Relaxed crystal structures

TmPd2Pb (Fm-3m), relaxed in r2SCAN:
{"group": "Fm-3m", "cell": {"a": 6.782}, "sites": [["Tm", "4a", 0, 0, 0], ["Pd", "8c", 0.25, 0.25, 0.25], ["Pb", "4b", 0.5, 0.5, 0.5]]}

TmNi2Sn (Fm-3m), relaxed in r2SCAN:
{"group": "Fm-3m", "cell": {"a": 6.365}, "sites": [["Tm", "4a", 0, 0, 0], ["Ni", "8c", 0.25, 0.25, 0.25], ["Sn", "4b", 0.5, 0.5, 0.5]]}

TmNi2Ge (Pnma), relaxed in r2SCAN:
{"group": "Pnma", "cell": {"a": 6.992, "b": 6.443, "c": 5.397}, "sites": [["Tm", "4c", 0.0298, 0.25, 0.1546], ["Ni", "8d", 0.1749, 0.0569, 0.5827], ["Ge", "4c", 0.3768, 0.25, 0.8473]]}

TmNi2Sn (P63/mmc), relaxed in r2SCAN:
{"group": "P6_3/mmc", "cell": {"a": 4.347, "c": 16.452}, "sites": [["Tm", "2a", 0, 0, 0], ["Tm", "2d", "1/3", "2/3", 0.75], ["Ni", "4f", "1/3", "2/3", 0.5828], ["Ni", "4e", 0, 0, 0.1658], ["Sn", "4f", "1/3", "2/3", 0.1202]]}

TmNi2Sn (P63/mmc), relaxed in r2SCAN:
{"group": "P6_3/mmc", "cell": {"a": 4.379, "c": 32.085}, "sites": [["Tm", "2a", 0, 0, 0], ["Tm", "4f", "1/3", "2/3", 0.6232], ["Tm", "2c", "1/3", "2/3", 0.25], ["Ni", "4f", "1/3", "2/3", 0.5392], ["Ni", "4e", 0, 0, 0.0832], ["Ni", "4f", "1/3", "2/3", 0.1647], ["Ni", "4f", "1/3", "2/3", 0.7074], ["Sn", "4f", "1/3", "2/3", 0.0615], ["Sn", "4e", 0, 0, 0.1838]]}

TmNi2Sn (Fm-3m), no spin, relaxed in r2SCAN:
{"group": "Fm-3m", "cell": {"a": 6.366}, "sites": [["Tm", "4a", 0, 0, 0], ["Ni", "8c", 0.25, 0.25, 0.25], ["Sn", "4b", 0.5, 0.5, 0.5]]}

TmNi2Sn (P63/mmc), relaxed in r2SCAN:
{"group": "P6_3/mmc", "cell": {"a": 4.296, "c": 8.485}, "sites": [["Tm", "2c", "1/3", "2/3", 0.25], ["Ni", "4f", "1/3", "2/3", 0.5844], ["Sn", "2a", 0, 0, 0]]}

TmNi2Sn (Pnma), relaxed in r2SCAN:
{"group": "Pnma", "cell": {"a": 7.011, "b": 6.633, "c": 6.042}, "sites": [["Tm", "4c", 0.0188, 0.25, 0.1799], ["Ni", "8d", 0.178, 0.0598, 0.5504], ["Sn", "4c", 0.3727, 0.25, 0.8256]]}

LuPd2Pb (P63/mmc), relaxed in r2SCAN:
{"group": "P6_3/mmc", "cell": {"a": 4.63, "c": 8.771}, "sites": [["Lu", "2c", "1/3", "2/3", 0.25], ["Pd", "4f", "1/3", "2/3", 0.5903], ["Pb", "2a", 0, 0, 0]]}

LuPd2Pb (Pnma), relaxed in r2SCAN:
{"group": "Pnma", "cell": {"a": 7.281, "b": 7.316, "c": 6.238}, "sites": [["Lu", "4c", 0.0245, 0.25, 0.1793], ["Pd", "8d", 0.2157, 0.0494, 0.5349], ["Pb", "4c", 0.4043, 0.25, 0.8252]]}
